Relaxed structures: Pnma CaSnO3(010) on Pa-3 SrN2O6(100)

2 cells of CaSnO3(010) on 1 of SrN2O6(100), with [10-1] along [010]; the film is strained by −1.4% and −4.4% in the plane and +2.5% along its normal. The learned potential PET-MAD placed the film on the substrate, for up to three pairs of terminations. DFT then relaxed up to 6 Å on each side of the interface, with the rest of the substrate held and the rest of the film rigid, and the same atoms of each slab alone.

The interface (20 Ca, 20 N, 120 O, 20 Sn and 10 Sr atoms), relaxed in r2SCAN+rVV10:
190
Lattice="7.684 0 0 0 7.684 0 0 0 51.84" pbc="T T F"
O 5.632 3.276 6.504
O 5.904 7.111 6.501
O 7.386 2.014 6.737
O 4.137 5.858 6.744
N 6.281 2.42 7.114
N 5.249 6.258 7.117
O 5.785 1.939 8.196
O 5.745 5.778 8.199
Sr 7.615 0.006 8.439
O 2.247 1.552 8.415
Sr 3.914 3.849 8.441
O 1.594 5.395 8.419
N 2.687 1.147 9.517
N 1.154 4.989 9.522
O 2.175 0.143 10.063
O 3.623 1.745 10.082
O 1.659 3.982 10.064
O 0.217 5.588 10.087
O 5.991 0.169 10.549
O 7.496 1.721 10.597
O 5.527 4.004 10.556
O 4.031 5.565 10.596
N 6.476 1.188 11.085
N 5.048 5.03 11.085
O 5.94 1.676 12.103
O 5.586 5.518 12.103
Sr 3.842 0 12.271
Sr 0 3.842 12.271
O 2.098 2.166 12.44
O 1.744 6.008 12.44
N 2.646 2.646 13.467
N 1.195 6.488 13.467
O 3.674 2.098 13.947
O 0.168 5.94 13.947
O 2.166 3.674 14.015
O 1.676 7.516 14.015
O 7.516 2.098 14.438
O 6.008 3.674 14.369
O 4.011 5.94 14.438
O 5.518 7.516 14.369
N 6.488 2.646 14.918
N 5.037 6.488 14.918
O 5.94 2.166 15.945
O 5.586 6.008 15.945
Sr 0 0 16.113
Sr 3.842 3.842 16.113
O 2.098 1.676 16.282
O 1.744 5.518 16.282
N 2.646 1.195 17.309
N 1.195 5.037 17.309
O 3.674 1.744 17.789
O 0.168 5.586 17.789
O 2.166 0.168 17.857
O 1.676 4.011 17.857
O 6.008 0.168 18.211
O 5.518 4.011 18.211
O 7.516 1.744 18.28
O 4.011 5.586 18.28
N 6.488 1.195 18.76
N 5.037 5.037 18.76
O 5.94 1.676 19.787
O 5.586 5.518 19.787
Sr 3.842 0 19.955
Sr 0 3.842 19.955
O 1.744 5.926 20.149
O 2.198 2.237 20.213
N 1.183 6.438 21.15
N 2.677 2.615 21.309
O 1.593 7.518 21.613
O 0.207 5.857 21.683
O 3.626 1.976 21.825
O 2.212 3.622 21.883
O 6.012 3.596 22.023
O 5.538 7.521 22.031
O 7.559 2.078 22.135
O 4.025 5.97 22.099
N 5.085 6.47 22.535
N 6.551 2.639 22.621
O 5.691 5.921 23.483
O 6.078 2.24 23.713
Sr 7.594 0.007 23.878
Sr 3.976 3.973 23.912
O 2.327 0.495 24.106
O 1.751 5.283 24.081
N 3.372 0.592 24.727
N 0.89 4.652 24.709
O 1.008 3.43 24.912
O 4.119 7.312 24.969
O 3.732 1.766 25.092
O 7.555 5.291 25.144
O 7.493 0.474 26.37
O 3.673 4.329 26.411
O 5.968 2.934 26.78
O 2.098 6.767 26.824
Sn 0.14 2.357 27.144
Sn 4.09 2.438 27.194
Sn 3.961 6.192 27.186
Sn 0.215 6.287 27.204
O 2.088 2.16 27.576
O 5.917 6.013 27.576
O 4.29 0.497 27.695
O 0.469 4.344 27.687
Ca 2.321 0.372 29.09
O 7.336 2.085 29.145
Ca 6.185 4.21 29.082
Ca 5.99 0.226 29.187
O 4.25 2.964 29.174
Ca 2.154 4.044 29.181
O 3.474 5.925 29.168
O 0.384 6.814 29.179
O 2.047 1.988 30.717
O 0.532 4.322 30.743
O 5.884 5.824 30.717
O 4.373 0.48 30.752
Sn 0.126 2.385 31.172
Sn 3.972 2.402 31.182
Sn 0.125 6.243 31.182
Sn 3.965 6.226 31.178
O 7.391 0.468 31.634
O 5.899 2.803 31.616
O 3.55 4.307 31.639
O 2.052 6.646 31.619
Ca 1.81 0.61 33.19
Ca 5.742 0.703 33.189
O 3.707 1.893 33.19
O 0.626 2.647 33.19
Ca 1.9 4.545 33.189
Ca 5.652 4.452 33.19
O 7.549 5.736 33.19
O 4.468 6.489 33.19
O 7.382 0.467 34.774
O 5.89 2.819 34.774
O 3.54 4.309 34.774
O 2.048 6.661 34.774
Sn 0.121 2.394 35.209
Sn 3.965 2.394 35.211
Sn 0.123 6.236 35.211
Sn 3.963 6.236 35.209
O 4.388 0.478 35.644
O 2.037 1.971 35.647
O 0.546 4.32 35.644
O 5.879 5.813 35.647
Ca 6.026 0.241 37.23
Ca 2.278 0.335 37.231
O 7.301 2.14 37.229
O 4.221 2.897 37.23
Ca 2.184 4.083 37.23
Ca 6.12 4.177 37.231
O 3.459 5.982 37.229
O 0.379 6.739 37.23
O 4.388 0.478 38.813
O 2.037 1.97 38.813
O 0.546 4.32 38.813
O 5.879 5.812 38.813
Sn 3.964 2.393 39.25
Sn 0.122 6.235 39.25
Sn 0.122 2.393 39.251
Sn 3.964 6.235 39.251
O 7.381 0.467 39.686
O 5.891 2.82 39.686
O 3.539 4.309 39.686
O 2.049 6.661 39.686
Ca 1.815 0.623 41.265
Ca 5.733 0.699 41.263
O 3.716 1.905 41.262
O 0.607 2.642 41.262
Ca 1.891 4.541 41.263
Ca 5.657 4.465 41.265
O 7.558 5.747 41.262
O 4.449 6.484 41.262
O 7.315 0.467 42.894
O 5.89 2.884 42.898
O 3.473 4.309 42.894
O 2.048 6.726 42.898
Sn 0.137 2.403 43.282
Sn 3.951 2.376 43.282
Sn 0.109 6.218 43.282
Sn 3.979 6.245 43.282
O 4.496 0.477 43.638
O 2.036 1.857 43.636
O 0.654 4.319 43.638
O 5.878 5.699 43.636
Ca 2.142 0.188 45.156
Ca 6.166 0.37 45.157
Ca 5.984 4.029 45.156
Ca 2.324 4.212 45.157
O 7.408 2.233 45.297
O 4.12 2.788 45.297
O 3.566 6.075 45.297
O 0.278 6.63 45.297

The strained slab of Pnma CaSnO3(010) alone (20 Ca, 60 O and 20 Sn atoms), relaxed in r2SCAN+rVV10:
100
Lattice="7.684 0 0 0 7.684 0 0 0 32" pbc="T T F"
O 7.266 0.433 6.722
O 5.919 2.928 6.722
O 3.424 4.275 6.722
O 2.076 6.77 6.722
Sn 0.072 2.3 7.186
Sn 4.052 2.438 7.186
Sn 3.914 6.142 7.186
Sn 0.21 6.28 7.186
O 4.269 0.472 7.531
O 2.037 2.082 7.531
O 0.427 4.314 7.531
O 5.88 5.923 7.531
Ca 5.99 0.204 9.085
Ca 2.305 0.362 9.085
Ca 2.148 4.046 9.085
Ca 6.147 4.204 9.085
O 7.29 2.116 9.168
O 4.236 2.904 9.168
O 3.448 5.958 9.168
O 0.394 6.746 9.168
O 4.375 0.475 10.702
O 2.035 1.978 10.699
O 0.533 4.317 10.702
O 5.877 5.82 10.699
Sn 0.119 2.389 11.172
Sn 3.963 2.392 11.172
Sn 0.121 6.234 11.172
Sn 3.961 6.231 11.172
O 7.395 0.462 11.622
O 5.891 2.799 11.622
O 3.553 4.304 11.622
O 2.049 6.641 11.622
Ca 1.808 0.608 13.18
Ca 5.741 0.701 13.179
O 3.706 1.891 13.18
O 0.624 2.645 13.18
Ca 1.899 4.543 13.179
Ca 5.65 4.45 13.18
O 7.548 5.733 13.18
O 4.466 6.487 13.18
O 7.38 0.464 14.764
O 5.888 2.816 14.764
O 3.538 4.306 14.764
O 2.046 6.658 14.764
Sn 0.119 2.392 15.199
Sn 3.963 2.392 15.201
Sn 0.121 6.234 15.201
Sn 3.961 6.233 15.199
O 4.386 0.476 15.634
O 2.036 1.968 15.637
O 0.544 4.318 15.634
O 5.878 5.81 15.637
Ca 6.025 0.239 17.22
Ca 2.277 0.333 17.221
O 7.3 2.137 17.219
O 4.22 2.894 17.22
Ca 2.183 4.081 17.22
Ca 6.119 4.175 17.221
O 3.458 5.979 17.219
O 0.377 6.736 17.22
O 4.387 0.475 18.803
O 2.036 1.967 18.803
O 0.545 4.317 18.803
O 5.878 5.809 18.803
Sn 0.121 2.391 19.241
Sn 3.962 2.391 19.24
Sn 0.12 6.233 19.24
Sn 3.963 6.233 19.241
O 7.38 0.464 19.676
O 5.889 2.817 19.676
O 3.538 4.306 19.676
O 2.047 6.659 19.676
Ca 1.814 0.62 21.256
Ca 5.732 0.696 21.253
O 3.714 1.903 21.252
O 0.606 2.639 21.252
Ca 1.89 4.538 21.253
Ca 5.656 4.462 21.256
O 7.556 5.745 21.252
O 4.448 6.481 21.252
O 7.314 0.464 22.884
O 5.888 2.882 22.888
O 3.472 4.306 22.884
O 2.046 6.724 22.888
Sn 0.136 2.401 23.272
Sn 3.95 2.373 23.273
Sn 0.108 6.215 23.273
Sn 3.978 6.243 23.272
O 4.495 0.474 23.628
O 2.035 1.855 23.626
O 0.652 4.316 23.628
O 5.877 5.697 23.626
Ca 2.141 0.185 25.146
Ca 6.164 0.367 25.147
Ca 5.983 4.027 25.146
Ca 2.322 4.21 25.147
O 7.406 2.231 25.287
O 4.118 2.786 25.287
O 3.564 6.073 25.287
O 0.276 6.628 25.287

The strained slab of Pnma CaSnO3(010) alone (20 Ca, 60 O and 20 Sn atoms), relaxed in r2SCAN+rVV10:
100
Lattice="7.684 0 0 0 7.684 0 0 0 32" pbc="T T F"
O 2.029 0.634 6.715
O 6.435 1.198 6.715
O 5.871 4.476 6.715
O 2.593 5.04 6.715
Ca 0.618 2.428 6.864
Ca 4.641 2.609 6.864
Ca 4.46 6.27 6.864
Ca 0.799 6.451 6.864
O 4.351 0.262 8.371
O 2.965 2.718 8.37
O 0.509 4.104 8.371
O 6.807 6.56 8.37
Sn 2.453 0.802 8.724
Sn 6.267 0.774 8.725
Sn 2.425 4.616 8.725
Sn 6.295 4.645 8.724
O 0.52 1.276 9.114
O 5.794 2.707 9.114
O 4.362 5.118 9.114
O 1.952 6.549 9.114
O 6.032 0.305 10.748
O 2.923 1.038 10.747
Ca 0.284 2.864 10.743
Ca 4.206 2.944 10.744
O 2.19 4.147 10.748
O 6.765 4.88 10.747
Ca 4.126 6.706 10.743
Ca 0.364 6.786 10.744
O 0.519 1.218 12.322
O 5.853 2.709 12.322
O 4.361 5.061 12.322
O 2.011 6.551 12.322
Sn 2.434 0.794 12.758
Sn 6.278 0.794 12.759
Sn 2.436 4.636 12.759
Sn 6.276 4.636 12.758
O 4.35 0.371 13.195
O 2.859 2.72 13.193
O 0.508 4.213 13.195
O 6.701 6.562 13.193
O 1.931 0.539 14.777
O 6.534 1.296 14.778
Ca 4.497 2.483 14.778
Ca 0.749 2.577 14.779
O 5.772 4.381 14.777
O 2.692 5.138 14.778
Ca 0.655 6.325 14.778
Ca 4.591 6.419 14.779
O 4.35 0.37 16.361
O 2.859 2.72 16.361
O 0.508 4.212 16.361
O 6.701 6.562 16.361
Sn 2.436 0.793 16.799
Sn 6.277 0.793 16.798
Sn 2.435 4.635 16.798
Sn 6.278 4.635 16.799
O 0.52 1.219 17.234
O 5.853 2.709 17.234
O 4.362 5.061 17.234
O 2.01 6.551 17.234
O 6.02 0.293 18.819
O 2.939 1.047 18.819
Ca 0.281 2.852 18.819
Ca 4.213 2.945 18.818
O 2.178 4.135 18.819
O 6.781 4.889 18.819
Ca 4.123 6.694 18.819
Ca 0.371 6.787 18.818
O 0.519 1.218 20.403
O 5.853 2.709 20.403
O 4.361 5.061 20.403
O 2.011 6.551 20.403
Sn 2.433 0.793 20.833
Sn 6.276 0.794 20.834
Sn 2.434 4.636 20.834
Sn 6.275 4.635 20.833
O 4.349 0.369 21.293
O 2.859 2.72 21.291
O 0.507 4.211 21.293
O 6.701 6.562 21.291
O 1.923 0.523 22.838
O 6.546 1.303 22.837
O 5.765 4.365 22.838
O 2.704 5.145 22.837
Ca 4.468 2.456 22.913
Ca 0.769 2.601 22.913
Ca 0.625 6.298 22.913
Ca 4.611 6.443 22.913
O 4.351 0.47 24.472
O 2.754 2.717 24.47
O 0.509 4.312 24.472
O 6.596 6.559 24.47
Sn 2.387 0.704 24.826
Sn 6.365 0.839 24.825
Sn 6.229 4.546 24.826
Sn 2.523 4.681 24.825
O 0.55 1.343 25.289
O 5.727 2.676 25.287
O 4.392 5.185 25.289
O 1.885 6.518 25.287
